Relaxed crystal structures

Ti3B2 (Cmmm), relaxed in r2SCAN:
{"group": "Cmmm", "cell": {"a": 3.033, "b": 5.138, "c": 8.064}, "sites": [["Ti", "2a", 0, 0, 0], ["Ti", "4l", 0, 0.5, 0.303], ["B", "4j", 0, 0.1673, 0.5]]}

Ti3B2 (Cmmm), relaxed in r2SCAN:
{"group": "Cmmm", "cell": {"a": 3.039, "b": 12.181, "c": 3.238}, "sites": [["Ti", "2a", 0, 0, 0], ["Ti", "4j", 0, 0.3516, 0.5], ["B", "4i", 0, 0.2109, 0]]}

Ti3B2 (Pnnm), relaxed in r2SCAN:
{"group": "Pnnm", "cell": {"a": 17.393, "b": 4.554, "c": 3.038}, "sites": [["Ti", "4g", 0.0507, 0.249, 0], ["Ti", "4g", 0.4001, 0.2439, 0], ["Ti", "4g", 0.2245, 0.5028, 0], ["B", "4g", 0.3484, 0.7228, 0], ["B", "4g", 0.1729, 0.024, 0]]}

Ti3B2 (Pmn21), relaxed in r2SCAN:
{"group": "Pmn2_1", "cell": {"a": 3.037, "b": 69.034, "c": 4.563}, "sites": [["Ti", "2a", 0, 0.9936, -0.0016], ["Ti", "2a", 0, 0.0378, 0.2533], ["Ti", "2a", 0, 0.9494, 0.2533], ["Ti", "2a", 0, 0.082, -0.0016], ["Ti", "2a", 0, 0.9051, -0.0016], ["Ti", "2a", 0, 0.1263, 0.2533], ["Ti", "2a", 0, 0.8609, 0.2533], ["Ti", "2a", 0, 0.1705, -0.0017], ["Ti", "2a", 0, 0.8167, -0.0017], ["Ti", "2a", 0, 0.2147, 0.2534], ["Ti", "2a", 0, 0.7725, 0.2533], ["Ti", "2a", 0, 0.259, -0.0017], ["Ti", "2a", 0, 0.7282, -0.0016], ["Ti", "2a", 0, 0.3032, 0.2527], ["Ti", "2a", 0, 0.684, 0.2554], ["Ti", "2a", 0, 0.3474, -0.0044], ["Ti", "2a", 0, 0.6403, 0.0006], ["Ti", "2a", 0, 0.615, 0.5], ["Ti", "2a", 0, 0.3963, 0.5024], ["Ti", "2a", 0, 0.4215, 0.0017], ["Ti", "2a", 0, 0.5673, 0.0024], ["Ti", "2a", 0, 0.4692, 0.5024], ["Ti", "2a", 0, 0.542, 0.5022], ["Ti", "2a", 0, 0.4945, 0.0022], ["B", "2a", 0, 0.0248, 0.7765], ["B", "2a", 0, 0.069, 0.4752], ["B", "2a", 0, 0.1132, 0.7765], ["B", "2a", 0, 0.1575, 0.4752], ["B", "2a", 0, 0.2017, 0.7766], ["B", "2a", 0, 0.2459, 0.4752], ["B", "2a", 0, 0.2901, 0.776], ["B", "2a", 0, 0.3343, 0.4744], ["B", "2a", 0, 0.9805, 0.4751], ["B", "2a", 0, 0.9363, 0.7765], ["B", "2a", 0, 0.8921, 0.4751], ["B", "2a", 0, 0.8479, 0.7766], ["B", "2a", 0, 0.8036, 0.4752], ["B", "2a", 0, 0.7594, 0.7764], ["B", "2a", 0, 0.7152, 0.475], ["B", "2a", 0, 0.671, 0.7764]]}

Ti3B2 (C2/m), relaxed in r2SCAN:
{"group": "I2/m", "cell": {"a": 17.398, "b": 3.039, "c": 4.547, "beta": 90.27}, "sites": [["Ti", "4i", 0.0509, 0, 0.7526], ["Ti", "4i", 0.5997, 0, 0.7582], ["Ti", "4i", 0.2242, 0, 0.4984], ["B", "4i", 0.6521, 0, 0.2807], ["B", "4i", 0.173, 0, 0.9817]]}

Ti3B2 (Cmcm), relaxed in r2SCAN:
{"group": "Cmcm", "cell": {"a": 9.365, "b": 8.691, "c": 3.034}, "sites": [["Ti", "4c", 0, 0.1333, 0.25], ["Ti", "8g", 0.343, 0.1496, 0.25], ["B", "8g", 0.179, 0.9433, 0.25]]}

Ti3B2 (C2/m), relaxed in r2SCAN:
{"group": "C2/m", "cell": {"a": 52.064, "b": 3.037, "c": 4.559, "beta": 94.94}, "sites": [["Ti", "4i", 0.0166, 0, 0.2669], ["Ti", "4i", 0.082, 0, 0.8245], ["Ti", "4i", 0.1408, 0, 0.1395], ["Ti", "4i", 0.1995, 0, 0.9424], ["Ti", "4i", 0.2585, 0, 0.2586], ["Ti", "4i", 0.3174, 0, 0.5736], ["Ti", "4i", 0.3763, 0, 0.3747], ["Ti", "4i", 0.4345, 0, 0.6872], ["Ti", "4i", 0.4681, 0, 0.2206], ["B", "4i", 0.0993, 0, 0.3207], ["B", "4i", 0.1581, 0, 0.6793], ["B", "4i", 0.2171, 0, 0.4369], ["B", "4i", 0.2759, 0, 0.757], ["B", "4i", 0.3348, 0, 0.114], ["B", "4i", 0.3936, 0, 0.8707]]}
